Relaxed point defects in Bi2Te3 (C2/m)

Each is one defect in a periodic cell, named by the atoms that it adds and removes. Nearby atoms may have rearranged, and its site needn't be the most stable one. Unless it was free, the lattice is the bulk crystal's, which may come from another functional.

One interstitial Mg atom (Bi20MgTe30, charge +1, atomic moments summing to 0.6 μB), relaxed in r2SCAN+rVV10:
51
Lattice="-0.7337 0 10.1988 7.867 -10.8057 -0.0451 7.867 10.8057 -0.0451" pbc="T T T"
Mg 7.871 -2.161 -0.046
Te 10.492 -6.416 1.337
Te 10.492 2.103 1.339
Te 6.824 8.647 1.283
Te 6.667 -8.606 1.384
Te 10.61 -2.158 1.391
Te 2.665 0.004 1.445
Te 6.668 4.282 1.381
Te 10.528 6.485 1.399
Te 6.669 -4.142 1.671
Te 6.669 -0.177 1.671
Bi 8.026 -6.507 2.93
Bi 12.014 -4.31 2.937
Bi 12.016 -0.002 2.934
Bi 8.025 2.183 2.933
Bi 8.035 6.457 2.914
Bi 0.173 0.023 2.961
Bi 3.963 2.232 3.048
Bi 11.83 4.262 3.004
Bi 3.984 -2.159 3.217
Bi 8.119 -2.161 3.537
Te 9.865 -4.375 4.904
Te 9.868 0.052 4.903
Te 9.639 4.274 4.931
Te 13.303 -2.161 5.045
Te 1.773 2.212 4.974
Te 1.699 -2.161 5.063
Te 13.232 2.21 5.129
Te 5.139 -4.374 5.204
Te 5.14 0.052 5.202
Te 5.366 4.273 5.177
Bi 6.886 -2.162 6.571
Bi 11.019 -2.165 6.891
Bi 14.836 0.026 7.147
Bi 11.042 2.223 7.057
Bi 3.176 4.252 7.105
Bi 6.977 -6.505 7.175
Bi 2.99 -4.32 7.172
Bi 2.99 -0.013 7.168
Bi 6.978 2.185 7.178
Bi 6.965 6.461 7.19
Te 8.338 -4.147 8.435
Te 8.339 -0.18 8.434
Te 8.336 -8.605 8.724
Te 4.395 -2.164 8.715
Te 12.344 -0.002 8.662
Te 8.338 4.284 8.722
Te 4.474 6.479 8.708
Te 4.512 -6.423 8.771
Te 4.511 2.093 8.771
Te 8.178 8.643 8.823

One interstitial Na atom (Bi20NaTe30, charge +1), relaxed in r2SCAN+rVV10:
51
Lattice="-0.7337 0 10.1988 7.867 -10.8057 -0.0451 7.867 10.8057 -0.0451" pbc="T T T"
Te 6.679 8.645 1.308
Te 6.654 -8.599 1.384
Te 10.498 -6.429 1.373
Te 2.626 0.003 1.439
Te 10.498 2.11 1.372
Te 6.655 4.279 1.38
Te 10.492 6.484 1.391
Te 10.518 -2.159 1.564
Te 6.613 -0.028 1.645
Te 6.615 -4.287 1.655
Bi 0.106 -0.004 2.928
Bi 7.972 6.482 2.881
Bi 8.034 -6.535 2.971
Bi 8.035 2.212 2.968
Bi 11.854 4.298 3.01
Bi 12.001 -4.372 3.059
Bi 12.003 0.055 3.056
Bi 3.987 2.188 3.057
Bi 3.954 -2.161 3.171
Bi 8.067 -2.158 3.28
Te 9.811 -4.366 4.96
Te 1.715 -2.162 5.038
Te 9.814 0.047 4.959
Te 1.795 2.187 4.998
Te 9.662 4.296 4.95
Te 5.193 -4.366 5.149
Te 13.29 -2.16 5.07
Te 5.196 0.042 5.148
Te 13.21 2.189 5.11
Te 5.344 4.294 5.155
Bi 6.935 -2.162 6.827
Bi 11.05 -2.162 6.938
Bi 11.016 2.188 7.049
Bi 6.965 -6.535 7.139
Bi 3.003 -4.375 7.052
Bi 3.005 0.045 7.05
Bi 6.966 2.213 7.138
Bi 3.15 4.293 7.095
Bi 14.896 0.003 7.177
Bi 7.028 6.486 7.219
Te 8.395 -4.297 8.454
Te 4.49 -2.163 8.55
Te 8.396 -0.031 8.451
Te 8.352 -8.6 8.724
Te 4.503 -6.431 8.74
Te 12.378 0.004 8.67
Te 4.503 2.104 8.736
Te 8.352 4.278 8.719
Te 4.512 6.478 8.715
Te 8.323 8.645 8.793
Na 7.147 -2.163 10.15

One interstitial Na atom (Bi20NaTe30, charge -1), loosely relaxed in r2SCAN+rVV10:
51
Lattice="-0.7337 0 10.1988 7.867 -10.8057 -0.0451 7.867 10.8057 -0.0451" pbc="T T T"
Te 10.717 -2.156 1.213
Te 10.533 -6.438 1.335
Te 10.527 2.123 1.34
Te 6.701 -8.588 1.407
Te 6.705 4.27 1.403
Te 10.51 6.472 1.424
Te 6.81 8.648 1.445
Te 2.645 0.016 1.465
Te 6.584 -4.239 1.811
Te 6.583 -0.075 1.809
Bi 12.057 -4.241 2.808
Bi 12.058 -0.071 2.806
Bi 8.079 -6.509 2.978
Bi 0.186 0.036 3.02
Bi 8.073 2.19 2.983
Bi 11.883 4.278 3.034
Bi 8.049 6.447 2.976
Bi 4.015 2.209 3.075
Bi 3.989 -2.159 3.205
Bi 8.081 -2.161 3.575
Te 9.937 -4.326 4.811
Te 9.939 0.004 4.811
Te 1.693 -2.159 5.045
Te 1.8 2.198 5.013
Te 9.665 4.288 4.969
Te 13.311 -2.162 5.059
Te 13.208 2.193 5.088
Te 5.338 4.287 5.14
Te 5.066 -4.327 5.294
Te 5.072 0.004 5.294
Bi 6.922 -2.162 6.535
Bi 11.016 -2.163 6.901
Bi 10.991 2.2 7.022
Bi 6.93 -6.514 7.125
Bi 14.827 0.036 7.087
Bi 6.933 2.191 7.129
Bi 3.123 4.274 7.076
Bi 6.95 6.449 7.137
Bi 2.944 -4.253 7.298
Bi 2.951 -0.078 7.297
Te 8.419 -4.249 8.299
Te 8.422 -0.081 8.299
Te 12.362 0.011 8.634
Te 8.297 -8.593 8.708
Te 8.302 4.27 8.707
Te 4.488 6.467 8.688
Te 8.195 8.643 8.664
Te 4.474 -6.445 8.764
Te 4.475 2.117 8.769
Te 4.283 -2.167 8.894
Na 7.133 -2.164 10.15

One interstitial Na atom (Bi20NaTe30, atomic moments summing to 0.6 μB), relaxed in r2SCAN+rVV10:
51
Lattice="-0.7337 0 10.1988 7.867 -10.8057 -0.0451 7.867 10.8057 -0.0451" pbc="T T T"
Te 6.766 8.646 1.343
Te 6.68 -8.59 1.392
Te 10.507 -6.428 1.359
Te 10.627 -2.156 1.407
Te 2.646 0.009 1.447
Te 10.508 2.114 1.36
Te 6.68 4.267 1.39
Te 10.511 6.476 1.402
Te 6.608 -4.261 1.726
Te 6.608 -0.057 1.724
Bi 12.031 -4.304 2.942
Bi 12.034 -0.006 2.936
Bi 8.016 6.461 2.919
Bi 8.048 -6.522 2.983
Bi 0.152 0.016 2.966
Bi 8.049 2.198 2.985
Bi 11.868 4.286 3.024
Bi 4 2.207 3.066
Bi 3.976 -2.159 3.194
Bi 8.078 -2.161 3.448
Te 9.873 -4.344 4.891
Te 9.876 0.022 4.888
Te 1.698 -2.161 5.041
Te 1.794 2.189 5.001
Te 9.66 4.294 4.956
Te 13.306 -2.161 5.067
Te 13.211 2.19 5.106
Te 5.13 -4.345 5.219
Te 5.131 0.022 5.216
Te 5.343 4.293 5.153
Bi 6.93 -2.161 6.657
Bi 11.026 -2.163 6.913
Bi 11.002 2.198 7.037
Bi 6.956 -6.521 7.122
Bi 14.854 0.024 7.144
Bi 6.956 2.2 7.126
Bi 3.136 4.276 7.086
Bi 2.972 -4.315 7.171
Bi 2.974 -0.019 7.167
Bi 6.984 6.468 7.187
Te 8.396 -4.266 8.382
Te 8.399 -0.061 8.38
Te 8.327 -8.589 8.716
Te 4.496 -6.437 8.745
Te 4.381 -2.166 8.7
Te 12.358 0.007 8.657
Te 4.496 2.105 8.747
Te 8.327 4.269 8.714
Te 4.49 6.474 8.703
Te 8.239 8.645 8.761
Na 7.137 -2.161 10.153
